Relaxed surfaces of Al3Co7 (P4/mmm)

Miller indices refer to the conventional cell with roughly a = 2.8 Å, c = 14.2 Å. A slab's termination, or an adsorbate's site, needn't be the most stable one. Unless it was free, the lattice is the bulk crystal's, which may come from another functional.

A (110) slab (18 Al and 42 Co atoms, net moment 58.3 μB), relaxed in r2SCAN with the first 20 atoms held:
60
Lattice="3.9798 0 0 0 14.2167 0 0 0 23.9694" pbc="T T F"
Al 1.99 0 10.99
Co 0 1.423 10.99
Al 1.99 2.859 10.99
Co 0 4.345 10.99
Co 1.99 5.724 10.99
Co 0 7.108 10.99
Co 1.99 8.493 10.99
Co 0 9.872 10.99
Al 1.99 11.358 10.99
Co 0 12.793 10.99
Al 0 0 12.98
Co 1.99 1.423 12.98
Al 0 2.859 12.98
Co 1.99 4.345 12.98
Co 0 5.724 12.98
Co 1.99 7.108 12.98
Co 0 8.493 12.98
Co 1.99 9.872 12.98
Al 0 11.358 12.98
Co 1.99 12.793 12.98
Al 1.99 0 6.949
Al 1.99 2.873 6.93
Al 1.99 11.343 6.93
Co 0 1.44 7.011
Co 0 12.776 7.011
Co 0 4.386 7.061
Co 1.99 5.692 7.077
Co 0 7.108 7.074
Co 1.99 8.525 7.077
Co 0 9.831 7.061
Al 0 0 8.96
Co 1.99 1.428 9.016
Al 0 2.826 8.978
Co 1.99 4.349 9.016
Co 0 5.701 8.981
Co 1.99 7.108 9.017
Co 0 8.516 8.981
Co 1.99 9.868 9.016
Al 0 11.391 8.978
Co 1.99 12.788 9.016
Al 1.99 0 15.009
Co 0 1.428 14.953
Al 1.99 2.826 14.992
Co 0 4.349 14.954
Co 1.99 5.701 14.988
Co 0 7.108 14.952
Co 1.99 8.516 14.988
Co 0 9.868 14.954
Al 1.99 11.391 14.992
Co 0 12.788 14.953
Co 1.99 4.386 16.908
Co 0 5.692 16.893
Co 1.99 7.108 16.895
Co 0 8.525 16.893
Co 1.99 9.831 16.908
Al 0 0 17.02
Co 1.99 1.44 16.958
Al 0 2.873 17.04
Al 0 11.343 17.04
Co 1.99 12.776 16.958

A (105) slab (18 Al and 42 Co atoms, net moment 54.9 μB), relaxed in r2SCAN:
60
Lattice="2.8141 0 0 0 20.0024 0 0 0 24.1332" pbc="T T F"
Co 1.407 6.015 7.028
Al 0 8.116 7.036
Al 0 12.143 7.017
Al 0 16.092 6.951
Co 1.407 2.136 7.074
Co 0 4.118 7.116
Co 1.407 10.12 7.072
Co 1.407 14.122 7.139
Co 0 0.152 7.171
Co 1.407 18.202 7.212
Co 0 2.077 8.99
Co 1.407 4.059 9.016
Al 0 6.129 9.041
Al 0 10.122 9.042
Co 1.407 0.1 9.094
Co 1.407 8.124 9.097
Co 1.407 12.112 9.103
Al 0 14.111 9.055
Co 1.407 16.173 9.115
Co 0 18.112 9.081
Co 1.407 2.068 10.988
Co 0 0.104 11.068
Al 0 4.119 11.064
Co 1.407 6.118 11.056
Al 0 8.127 11.075
Co 1.407 10.132 11.073
Al 0 12.133 11.084
Co 1.407 14.191 11.109
Co 0 16.155 11.063
Co 1.407 18.129 11.083
Co 1.407 0.079 13.024
Al 0 2.137 13.049
Co 1.407 16.144 13.05
Co 1.407 4.138 13.06
Al 0 6.143 13.058
Co 1.407 8.152 13.077
Al 0 10.151 13.07
Co 1.407 12.202 13.145
Co 0 14.167 13.065
Co 0 18.118 13.07
Co 1.407 2.158 15.031
Co 1.407 6.146 15.037
Co 1.407 14.171 15.039
Co 1.407 18.1 15.019
Al 0 0.159 15.078
Al 0 4.148 15.092
Al 0 8.141 15.092
Co 1.407 10.211 15.117
Co 0 12.194 15.143
Co 0 16.161 15.052
Co 1.407 16.071 16.921
Co 1.407 0.148 16.994
Co 0 10.152 17.017
Co 0 14.118 16.962
Al 0 2.127 17.116
Co 1.407 4.15 17.061
Al 0 6.154 17.098
Co 1.407 8.256 17.105
Co 1.407 12.134 17.059
Al 0 18.181 17.182

A (001) slab (3 Al and 7 Co atoms, net moment 10.1 μB), relaxed in r2SCAN with the first 4 atoms held:
10
Lattice="2.8141 0 0 0 2.8141 0 0 0 26.7505" pbc="T T F"
Co 0 0 11.158
Co 1.407 1.407 12.537
Al 0 0 14.023
Co 1.407 1.407 15.458
Co 1.407 1.407 7.074
Co 0 0 8.321
Co 1.407 1.407 9.796
Al 0 0 16.898
Co 1.407 1.407 18.374
Al 0 0 19.682

A (111) slab (18 Al and 42 Co atoms, net moment 58 μB), relaxed in r2SCAN with the first 22 atoms held:
60
Lattice="3.9798 0 0 1.9899 14.3553 0 0 0 25.6521" pbc="T T F"
Co 1.99 4.841 10.759
Co 3.98 6.212 10.951
Co 1.99 7.583 11.143
Co 3.98 8.949 11.334
Al 1.99 10.421 11.54
Co 3.98 11.842 11.739
Al 1.99 13.252 11.937
Co 1.99 0.306 12.134
Al 3.98 1.728 12.333
Co 1.99 3.2 12.539
Co 3.98 4.565 12.73
Co 1.99 5.936 12.922
Co 3.98 7.308 13.114
Co 1.99 8.673 13.305
Al 3.98 10.145 13.511
Co 1.99 11.566 13.71
Al 3.98 12.976 13.907
Co 3.98 0.031 14.105
Al 1.99 1.452 14.304
Co 3.98 2.924 14.51
Co 1.99 4.289 14.701
Co 3.98 5.661 14.893
Co 3.98 6.83 7.207
Co 1.99 8.262 7.317
Co 3.98 9.471 7.494
Al 1.99 10.981 7.517
Co 3.98 12.368 7.806
Al 1.99 13.811 7.936
Co 1.99 0.871 8.196
Al 3.98 2.301 8.319
Co 1.99 3.778 8.657
Co 3.98 5.05 8.806
Co 1.99 6.448 8.868
Co 3.98 7.88 9.226
Co 1.99 9.242 9.409
Al 3.98 10.752 9.576
Co 1.99 12.115 9.791
Al 3.98 13.537 9.927
Co 3.98 0.581 10.184
Al 1.99 1.972 10.334
Co 3.98 3.468 10.588
Co 1.99 7.05 15.09
Co 3.98 8.396 15.251
Al 1.99 9.895 15.509
Co 3.98 11.284 15.661
Al 1.99 12.686 15.913
Co 3.98 14.108 16.05
Al 3.98 1.125 16.252
Co 1.99 2.663 16.442
Co 3.98 4.079 16.765
Co 1.99 5.41 16.861
Co 3.98 6.823 16.994
Co 1.99 8.08 17.184
Al 3.98 9.564 17.524
Co 1.99 10.995 17.645
Al 3.98 12.407 17.905
Co 1.99 13.849 18.026
Al 1.99 0.865 18.301
Co 3.98 2.354 18.319
Co 1.99 3.611 18.454
